Relaxed structures from a DFT study of P on N's site at the threading edge (a-type) dislocation in GaN (P63mc)

They can include metastable forms and reference structures, such as a clean host or a free molecule. Learned potentials proposed many of the starting structures, and made any amorphous part.

The defect in the dipole's cell (Ga340N339P, charge +2), relaxed in r2SCAN:
680
Lattice="27.1054 0 -0.0001 1.511 27.6512 -0.0001 0 0 10.3674" pbc="T T T"
Ga 17.973 9.8 0.005
Ga 21.075 9.762 0.005
Ga 24.17 9.837 0.003
Ga 14.909 9.941 0.001
Ga 27.202 10.032 0
Ga 19.52 12.53 0.014
Ga 22.587 12.545 0.01
Ga 16.493 12.684 0.007
Ga 25.605 12.739 0.004
Ga 13.499 12.895 0.002
Ga 21.049 15.234 0.011
Ga 18.048 15.407 0.015
Ga 24.061 15.416 0.012
Ga 15.074 15.662 0.01
Ga 27.004 15.754 0.003
Ga 12.077 15.863 0.002
Ga 2.91 15.969 0
Ga 9.048 16.015 -0.001
Ga 22.523 17.99 0.025
Ga 16.728 18.421 0.016
Ga 25.391 18.471 0.01
Ga 13.692 18.607 0.005
Ga 1.308 18.684 0.005
Ga 10.621 18.749 0.001
Ga 4.396 18.797 0.001
Ga 7.513 18.818 -0.001
Ga 23.502 21.19 0.02
Ga 18.62 21.288 0.015
Ga 26.61 21.354 0.002
Ga 2.698 21.499 0.001
Ga 21.031 23.691 0.018
Ga 24.582 23.946 0.01
Ga 14.111 24.102 -0.001
Ga 27.975 24.121 0.003
Ga 4.209 24.255 -0.001
Ga 22.722 26.497 0.002
Ga 15.914 26.696 0
Ga 26.152 26.678 0.003
Ga 2.452 26.854 0
Ga 19.66 18.04 0.097
P 20.724 20.188 0.187
N 2.093 7.358 1.949
N 9.891 7.417 1.95
N 5.212 7.797 1.946
N 6.781 7.81 1.948
N 17.977 9.809 1.949
N 21.078 9.771 1.949
N 24.172 9.849 1.946
N 14.905 9.952 1.948
N 27.212 10.049 1.942
N 11.879 10.148 1.944
N 3.035 10.376 1.92
N 8.944 10.422 1.92
N 5.988 10.652 1.895
N 19.526 12.545 1.948
N 22.578 12.564 1.944
N 16.501 12.693 1.948
N 25.584 12.768 1.943
N 13.511 12.918 1.947
N 1.436 13.067 1.936
N 10.535 13.14 1.936
N 4.438 13.295 1.926
N 7.528 13.317 1.926
N 21.041 15.253 1.933
N 18.037 15.397 1.946
N 24.024 15.459 1.944
N 26.973 15.782 1.944
N 12.089 15.884 1.944
N 2.887 15.992 1.938
N 9.06 16.035 1.938
N 5.972 16.072 1.937
N 22.466 18.06 1.936
N 13.681 18.627 1.947
N 1.288 18.698 1.946
N 4.386 18.805 1.944
N 7.512 18.825 1.943
N 10.622 18.762 1.944
N 15.467 21.312 1.947
N 19.52 1.526 1.963
N 16.19 1.587 1.963
N 22.855 1.569 1.964
N 26.249 1.724 1.962
N 12.812 1.752 1.962
N 2.559 1.912 1.964
N 9.417 1.932 1.964
N 5.993 2.092 1.971
N 17.881 4.275 1.958
N 21.163 4.259 1.958
N 24.471 4.33 1.958
N 14.585 4.372 1.958
N 0.729 4.492 1.96
N 11.239 4.54 1.961
N 4.167 4.708 1.968
N 7.815 4.731 1.969
N 19.524 7.004 1.954
N 22.733 7.024 1.953
N 16.322 7.072 1.954
N 25.955 7.138 1.952
N 13.119 7.213 1.953
N 15.085 15.685 1.954
N 19.557 17.986 2.02
N 16.697 18.434 1.955
N 25.354 18.495 1.952
N 18.566 21.144 1.966
N 23.455 21.165 1.964
N 26.595 21.348 1.958
N 2.69 21.49 1.954
N 9.111 21.544 1.951
N 12.304 21.457 1.951
N 5.903 21.557 1.951
N 21.024 23.622 1.991
N 17.499 23.889 1.965
N 24.559 23.892 1.975
N 14.124 24.073 1.959
N 27.964 24.086 1.963
N 4.203 24.229 1.959
N 10.802 24.22 1.958
N 7.506 24.275 1.958
N 19.346 26.456 1.969
N 22.712 26.452 1.973
N 15.931 26.644 1.964
N 26.14 26.632 1.966
N 2.445 26.817 1.963
N 12.547 26.823 1.961
N 5.831 26.973 1.964
N 9.176 26.975 1.963
Ga 19.727 19.785 2.531
Ga 22.283 19.833 2.51
Ga 17.846 0.681 2.59
Ga 21.192 0.675 2.591
Ga 14.463 0.84 2.591
Ga 24.587 0.827 2.592
Ga 0.891 1.006 2.592
Ga 11.076 1.016 2.591
Ga 4.309 1.178 2.589
Ga 7.676 1.181 2.588
Ga 16.214 3.441 2.589
Ga 19.519 3.381 2.59
Ga 22.83 3.421 2.59
Ga 12.875 3.596 2.589
Ga 26.187 3.565 2.59
Ga 2.484 3.754 2.594
Ga 9.494 3.776 2.593
Ga 5.994 3.972 2.594
Ga 17.906 6.119 2.592
Ga 21.135 6.102 2.592
Ga 14.682 6.217 2.59
Ga 24.375 6.171 2.59
Ga 0.531 6.329 2.588
Ga 11.445 6.381 2.588
Ga 3.821 6.532 2.588
Ga 8.173 6.557 2.59
Ga 19.519 8.838 2.597
Ga 16.398 8.909 2.597
Ga 22.652 8.857 2.596
Ga 25.762 8.97 2.595
Ga 13.319 9.054 2.595
Ga 1.705 9.181 2.594
Ga 10.289 9.248 2.594
Ga 4.613 9.553 2.585
Ga 7.378 9.572 2.585
Ga 17.974 11.631 2.602
Ga 21.059 11.589 2.602
Ga 24.141 11.671 2.599
Ga 14.936 11.787 2.597
Ga 27.161 11.885 2.593
Ga 11.942 11.996 2.592
Ga 3.013 12.194 2.588
Ga 8.973 12.241 2.588
Ga 5.99 12.406 2.587
Ga 19.503 14.344 2.608
Ga 22.588 14.361 2.605
Ga 16.479 14.51 2.603
Ga 25.599 14.588 2.598
Ga 13.515 14.761 2.595
Ga 1.448 14.893 2.592
Ga 10.526 14.968 2.591
Ga 4.452 15.096 2.591
Ga 7.508 15.119 2.59
Ga 21.044 16.995 2.642
Ga 17.988 17.176 2.634
Ga 24.048 17.254 2.616
Ga 15.106 17.526 2.598
Ga 26.955 17.612 2.596
Ga 12.104 17.718 2.592
Ga 2.873 17.811 2.593
Ga 5.957 17.89 2.59
Ga 9.05 17.856 2.59
Ga 16.907 20.257 2.604
Ga 25.133 20.312 2.617
Ga 1.144 20.52 2.595
Ga 13.826 20.458 2.59
Ga 4.32 20.631 2.59
Ga 10.679 20.592 2.588
Ga 7.505 20.653 2.589
Ga 19.146 22.955 2.599
Ga 22.913 22.954 2.609
Ga 15.736 23.139 2.586
Ga 26.337 23.17 2.593
Ga 2.575 23.319 2.59
Ga 12.416 23.29 2.587
Ga 5.869 23.39 2.588
Ga 9.138 23.379 2.588
Ga 21.028 25.557 2.591
Ga 17.585 25.739 2.59
Ga 24.477 25.738 2.595
Ga 14.191 25.912 2.589
Ga 27.894 25.921 2.593
Ga 4.172 26.071 2.59
Ga 7.504 26.119 2.588
Ga 10.828 26.063 2.588
N 21.806 19.878 4.43
N 12.886 3.609 4.55
N 17.912 6.125 4.545
N 21.128 6.11 4.545
N 14.709 6.218 4.543
N 24.348 6.178 4.543
N 0.448 6.322 4.538
N 11.532 6.368 4.538
N 3.562 6.491 4.517
N 8.437 6.514 4.518
N 19.516 8.84 4.541
N 16.403 8.905 4.54
N 22.644 8.859 4.539
N 13.34 9.042 4.536
N 25.743 8.965 4.535
N 1.664 9.165 4.528
N 10.333 9.226 4.53
N 4.541 9.539 4.496
N 7.454 9.558 4.497
N 17.968 11.629 4.541
N 21.057 11.591 4.54
N 24.143 11.668 4.536
N 14.936 11.78 4.539
N 27.161 11.878 4.533
N 11.942 11.979 4.535
N 3.006 12.192 4.519
N 8.98 12.236 4.52
N 5.991 12.372 4.507
N 19.5 14.348 4.541
N 22.589 14.365 4.536
N 16.488 14.52 4.543
N 25.593 14.595 4.535
N 13.515 14.747 4.539
N 1.448 14.888 4.53
N 10.523 14.959 4.531
N 4.456 15.082 4.525
N 7.502 15.104 4.525
N 21.05 17.005 4.548
N 23.99 17.291 4.54
N 15.139 17.519 4.544
N 26.925 17.61 4.538
N 12.116 17.71 4.539
N 2.86 17.805 4.535
N 9.048 17.849 4.535
N 5.951 17.885 4.534
N 20.218 19.864 4.45
N 13.893 20.453 4.549
N 28.185 20.52 4.55
N 4.298 20.635 4.544
N 10.698 20.591 4.544
N 7.503 20.656 4.543
N 5.863 23.403 4.549
N 9.141 23.39 4.549
N 17.844 0.696 4.557
N 21.194 0.693 4.558
N 14.466 0.86 4.553
N 24.584 0.851 4.555
N 0.887 1.032 4.555
N 11.08 1.036 4.554
N 4.312 1.209 4.559
N 7.672 1.21 4.559
N 19.518 3.394 4.551
N 22.827 3.439 4.551
N 16.216 3.455 4.55
N 26.176 3.584 4.55
N 2.47 3.768 4.557
N 9.51 3.786 4.557
N 5.994 4.031 4.57
N 18.052 17.227 4.554
N 17.108 20.245 4.55
N 24.936 20.303 4.565
N 19.191 22.954 4.563
N 22.859 22.951 4.579
N 15.769 23.134 4.553
N 26.302 23.173 4.559
N 2.559 23.332 4.553
N 12.431 23.298 4.551
N 21.028 25.573 4.568
N 17.594 25.752 4.556
N 24.467 25.753 4.562
N 14.199 25.927 4.553
N 27.885 25.942 4.556
N 4.171 26.094 4.555
N 7.504 26.138 4.553
N 10.828 26.083 4.554
Ga 4.886 7.715 5.081
Ga 7.111 7.733 5.084
Ga 18.772 21.157 5.136
Ga 16.184 1.619 5.181
Ga 19.519 1.556 5.182
Ga 22.861 1.604 5.182
Ga 12.81 1.78 5.18
Ga 26.25 1.757 5.182
Ga 2.557 1.94 5.181
Ga 9.42 1.956 5.18
Ga 5.993 2.128 5.178
Ga 17.88 4.292 5.18
Ga 21.162 4.278 5.18
Ga 14.588 4.388 5.178
Ga 24.466 4.351 5.178
Ga 0.712 4.508 5.175
Ga 11.257 4.551 5.174
Ga 4.122 4.737 5.181
Ga 7.863 4.759 5.182
Ga 19.522 7.008 5.183
Ga 22.721 7.029 5.181
Ga 16.332 7.072 5.181
Ga 25.912 7.14 5.178
Ga 13.164 7.21 5.177
Ga 1.948 7.349 5.176
Ga 10.041 7.405 5.177
Ga 17.972 9.798 5.189
Ga 21.075 9.762 5.189
Ga 24.169 9.839 5.188
Ga 14.907 9.938 5.186
Ga 27.199 10.037 5.183
Ga 11.893 10.131 5.183
Ga 3.015 10.372 5.176
Ga 8.968 10.418 5.176
Ga 5.991 10.575 5.163
Ga 19.518 12.528 5.197
Ga 22.585 12.548 5.195
Ga 16.49 12.68 5.193
Ga 25.596 12.753 5.187
Ga 13.497 12.893 5.186
Ga 1.45 13.052 5.182
Ga 10.525 13.124 5.182
Ga 4.455 13.264 5.179
Ga 7.515 13.286 5.179
Ga 21.041 15.226 5.218
Ga 18.041 15.393 5.215
Ga 24.027 15.448 5.196
Ga 15.069 15.659 5.192
Ga 26.991 15.761 5.189
Ga 12.075 15.863 5.187
Ga 2.902 15.971 5.184
Ga 9.046 16.015 5.183
Ga 5.972 16.055 5.182
Ga 19.624 18.056 5.161
Ga 22.426 18.111 5.206
Ga 16.704 18.409 5.213
Ga 25.347 18.472 5.203
Ga 13.685 18.608 5.191
Ga 1.283 18.683 5.189
Ga 10.617 18.75 5.186
Ga 4.384 18.797 5.185
Ga 7.507 18.818 5.183
Ga 23.236 21.148 5.2
Ga 15.537 21.305 5.187
Ga 26.527 21.346 5.188
Ga 2.669 21.495 5.184
Ga 9.112 21.548 5.182
Ga 12.321 21.457 5.183
Ga 5.897 21.563 5.182
Ga 21.033 23.714 5.202
Ga 17.491 23.926 5.186
Ga 24.563 23.926 5.196
Ga 14.121 24.094 5.182
Ga 27.963 24.111 5.187
Ga 10.797 24.238 5.181
Ga 4.204 24.251 5.183
Ga 7.505 24.293 5.181
Ga 19.339 26.502 5.184
Ga 22.721 26.5 5.186
Ga 15.923 26.68 5.182
Ga 26.147 26.672 5.187
Ga 2.449 26.85 5.184
Ga 12.541 26.852 5.182
Ga 5.836 27.001 5.181
Ga 9.17 27.002 5.18
N 19.52 1.528 7.146
N 16.19 1.588 7.147
N 22.855 1.569 7.148
N 26.249 1.724 7.146
N 12.812 1.754 7.144
N 2.559 1.912 7.148
N 9.417 1.932 7.147
N 17.881 4.277 7.142
N 21.163 4.261 7.142
N 24.471 4.331 7.142
N 14.585 4.373 7.142
N 0.729 4.493 7.144
N 11.239 4.541 7.144
N 19.524 7.007 7.138
N 22.733 7.027 7.137
N 16.323 7.074 7.138
N 25.954 7.14 7.136
N 13.12 7.215 7.137
N 2.092 7.359 7.132
N 9.891 7.418 7.134
N 5.212 7.797 7.13
N 6.78 7.81 7.131
N 17.978 9.815 7.134
N 21.078 9.776 7.133
N 24.171 9.854 7.13
N 14.908 9.957 7.133
N 11.879 10.149 7.127
N 27.211 10.051 7.125
N 3.035 10.376 7.104
N 8.944 10.423 7.104
N 5.988 10.652 7.079
N 19.528 12.56 7.132
N 22.574 12.579 7.129
N 16.507 12.709 7.134
N 25.582 12.772 7.125
N 13.512 12.92 7.13
N 1.436 13.067 7.12
N 10.536 13.14 7.12
N 4.439 13.295 7.11
N 7.528 13.317 7.109
N 21.038 15.29 7.134
N 18.054 15.438 7.145
N 24.02 15.471 7.124
N 15.088 15.691 7.135
N 26.975 15.783 7.129
N 12.091 15.884 7.128
N 2.888 15.992 7.122
N 9.061 16.035 7.122
N 5.972 16.072 7.12
N 19.577 18.124 7.084
N 22.476 18.15 7.126
N 16.696 18.446 7.148
N 25.367 18.495 7.135
N 13.686 18.626 7.133
N 1.29 18.697 7.129
N 4.388 18.805 7.127
N 7.513 18.825 7.127
N 10.624 18.762 7.129
N 23.411 21.143 7.142
N 18.591 21.164 7.087
N 15.484 21.311 7.135
N 26.588 21.349 7.131
N 2.688 21.489 7.134
N 9.113 21.544 7.134
N 12.31 21.455 7.134
N 5.903 21.557 7.134
N 17.491 23.898 7.145
N 14.123 24.074 7.142
N 27.963 24.085 7.146
N 4.203 24.229 7.143
N 10.802 24.219 7.141
N 7.507 24.275 7.141
N 15.929 26.648 7.145
N 26.14 26.632 7.15
N 2.444 26.817 7.146
N 12.546 26.824 7.144
N 5.831 26.973 7.147
N 9.176 26.975 7.147
N 5.993 2.092 7.154
N 4.167 4.708 7.152
N 7.815 4.731 7.153
N 21.023 23.628 7.178
N 24.56 23.889 7.159
N 19.347 26.458 7.156
N 22.712 26.453 7.157
Ga 19.913 19.946 7.513
Ga 17.847 0.682 7.774
Ga 21.192 0.675 7.775
Ga 14.461 0.843 7.773
Ga 24.587 0.827 7.775
Ga 0.891 1.006 7.775
Ga 11.076 1.016 7.774
Ga 4.309 1.178 7.772
Ga 7.676 1.182 7.772
Ga 16.214 3.442 7.773
Ga 19.519 3.382 7.774
Ga 22.83 3.422 7.774
Ga 12.875 3.597 7.773
Ga 26.187 3.565 7.774
Ga 2.484 3.754 7.777
Ga 9.494 3.777 7.777
Ga 5.994 3.973 7.777
Ga 17.907 6.121 7.775
Ga 21.135 6.103 7.775
Ga 14.683 6.218 7.774
Ga 24.375 6.172 7.774
Ga 0.531 6.329 7.772
Ga 11.446 6.383 7.772
Ga 3.821 6.532 7.772
Ga 8.173 6.558 7.774
Ga 19.519 8.842 7.781
Ga 16.399 8.913 7.78
Ga 22.652 8.86 7.78
Ga 25.761 8.973 7.779
Ga 13.322 9.057 7.778
Ga 1.704 9.182 7.777
Ga 10.29 9.249 7.777
Ga 4.613 9.553 7.768
Ga 7.379 9.572 7.768
Ga 17.977 11.64 7.785
Ga 21.059 11.596 7.785
Ga 24.138 11.678 7.781
Ga 14.942 11.796 7.781
Ga 27.159 11.887 7.775
Ga 11.945 11.997 7.775
Ga 3.013 12.194 7.772
Ga 8.973 12.241 7.772
Ga 5.991 12.406 7.771
Ga 19.509 14.361 7.795
Ga 22.584 14.382 7.789
Ga 16.492 14.534 7.787
Ga 25.595 14.595 7.777
Ga 13.52 14.763 7.778
Ga 1.448 14.892 7.775
Ga 10.528 14.968 7.774
Ga 4.453 15.096 7.774
Ga 7.509 15.119 7.774
Ga 21.033 17.076 7.771
Ga 18.052 17.251 7.789
Ga 24.034 17.276 7.772
Ga 15.117 17.529 7.786
Ga 26.958 17.612 7.782
Ga 12.108 17.718 7.776
Ga 2.875 17.811 7.776
Ga 5.958 17.89 7.774
Ga 9.052 17.856 7.774
Ga 22.171 19.912 7.845
Ga 16.955 20.27 7.765
Ga 25.114 20.313 7.767
Ga 1.141 20.52 7.77
Ga 13.838 20.458 7.769
Ga 4.32 20.631 7.771
Ga 10.683 20.592 7.771
Ga 7.506 20.653 7.771
Ga 22.917 22.944 7.791
Ga 19.133 22.964 7.765
Ga 15.735 23.141 7.767
Ga 26.338 23.167 7.777
Ga 2.576 23.319 7.773
Ga 12.417 23.29 7.77
Ga 5.869 23.39 7.772
Ga 9.139 23.379 7.771
Ga 21.029 25.555 7.779
Ga 17.581 25.745 7.769
Ga 24.477 25.737 7.775
Ga 14.19 25.914 7.771
Ga 27.894 25.921 7.775
Ga 4.172 26.071 7.773
Ga 7.504 26.119 7.772
Ga 10.828 26.063 7.771
N 17.847 0.698 9.741
N 21.193 0.692 9.742
N 14.461 0.871 9.736
N 24.585 0.855 9.738
N 0.888 1.035 9.739
N 11.079 1.039 9.738
N 4.313 1.21 9.743
N 7.672 1.211 9.742
N 19.519 3.394 9.735
N 22.827 3.439 9.735
N 16.217 3.456 9.734
N 12.884 3.613 9.733
N 26.177 3.585 9.734
N 2.47 3.769 9.741
N 9.509 3.787 9.741
N 17.912 6.126 9.728
N 21.127 6.111 9.728
N 14.709 6.219 9.726
N 24.348 6.178 9.726
N 0.449 6.321 9.721
N 11.532 6.37 9.722
N 3.563 6.49 9.7
N 8.438 6.514 9.702
N 19.516 8.841 9.725
N 16.403 8.906 9.723
N 22.644 8.858 9.723
N 13.341 9.043 9.72
N 25.744 8.963 9.718
N 1.667 9.162 9.712
N 10.334 9.227 9.713
N 4.542 9.538 9.68
N 7.455 9.557 9.681
N 17.97 11.632 9.723
N 21.058 11.592 9.723
N 24.145 11.666 9.719
N 14.939 11.783 9.722
N 27.169 11.869 9.715
N 11.945 11.98 9.719
N 3.01 12.189 9.703
N 8.982 12.236 9.704
N 5.993 12.371 9.69
N 19.505 14.351 9.725
N 22.6 14.365 9.72
N 16.494 14.529 9.724
N 25.619 14.571 9.715
N 13.52 14.75 9.723
N 1.46 14.882 9.714
N 10.526 14.959 9.715
N 4.462 15.08 9.708
N 7.505 15.103 9.708
N 21.061 17.029 9.695
N 24.075 17.239 9.703
N 18.107 17.261 9.726
N 15.156 17.524 9.731
N 26.961 17.602 9.724
N 12.122 17.709 9.723
N 2.878 17.802 9.718
N 9.053 17.848 9.718
N 5.959 17.884 9.717
N 17.081 20.277 9.727
N 25.099 20.308 9.726
N 1.135 20.521 9.728
N 13.88 20.453 9.728
N 4.317 20.634 9.726
N 10.696 20.591 9.727
N 7.508 20.656 9.725
N 19.123 23.027 9.73
N 15.753 23.148 9.739
N 26.323 23.18 9.746
N 2.569 23.336 9.736
N 12.426 23.3 9.734
N 5.867 23.405 9.733
N 9.141 23.39 9.732
N 17.579 25.788 9.736
N 24.474 25.764 9.743
N 14.194 25.934 9.736
N 27.89 25.949 9.739
N 4.173 26.098 9.738
N 7.504 26.14 9.736
N 10.827 26.085 9.737
N 5.994 4.032 9.753
N 22.234 19.84 9.831
N 22.903 22.943 9.762
N 21.032 25.561 9.756
Ga 4.886 7.714 10.265
Ga 7.112 7.733 10.268
Ga 5.992 10.574 10.346
Ga 16.184 1.62 10.364
Ga 19.52 1.557 10.365
Ga 22.861 1.604 10.366
Ga 12.807 1.786 10.364
Ga 26.252 1.759 10.365
Ga 2.558 1.941 10.365
Ga 9.419 1.957 10.364
Ga 5.993 2.129 10.361
Ga 17.88 4.293 10.364
Ga 21.162 4.279 10.364
Ga 14.588 4.389 10.361
Ga 24.466 4.351 10.362
Ga 0.713 4.509 10.359
Ga 11.257 4.554 10.358
Ga 4.123 4.737 10.364
Ga 7.863 4.76 10.365
Ga 19.522 7.009 10.366
Ga 22.72 7.029 10.365
Ga 16.332 7.073 10.364
Ga 25.913 7.138 10.361
Ga 13.164 7.211 10.36
Ga 1.949 7.347 10.36
Ga 10.041 7.406 10.36
Ga 11.894 10.132 10.366
Ga 3.017 10.371 10.359
Ga 8.969 10.418 10.359
Ga 1.454 13.048 10.365
Ga 10.527 13.124 10.365
Ga 4.458 13.263 10.362
Ga 7.517 13.286 10.362
Ga 5.976 16.055 10.365
Ga 15.505 21.316 10.363
Ga 9.113 21.549 10.366
Ga 12.314 21.459 10.366
Ga 5.906 21.564 10.366
Ga 17.462 23.975 10.365
Ga 10.795 24.24 10.365
Ga 7.506 24.294 10.365
Ga 19.339 26.502 10.366
Ga 12.538 26.856 10.365
Ga 5.837 27.003 10.365
Ga 9.17 27.003 10.364
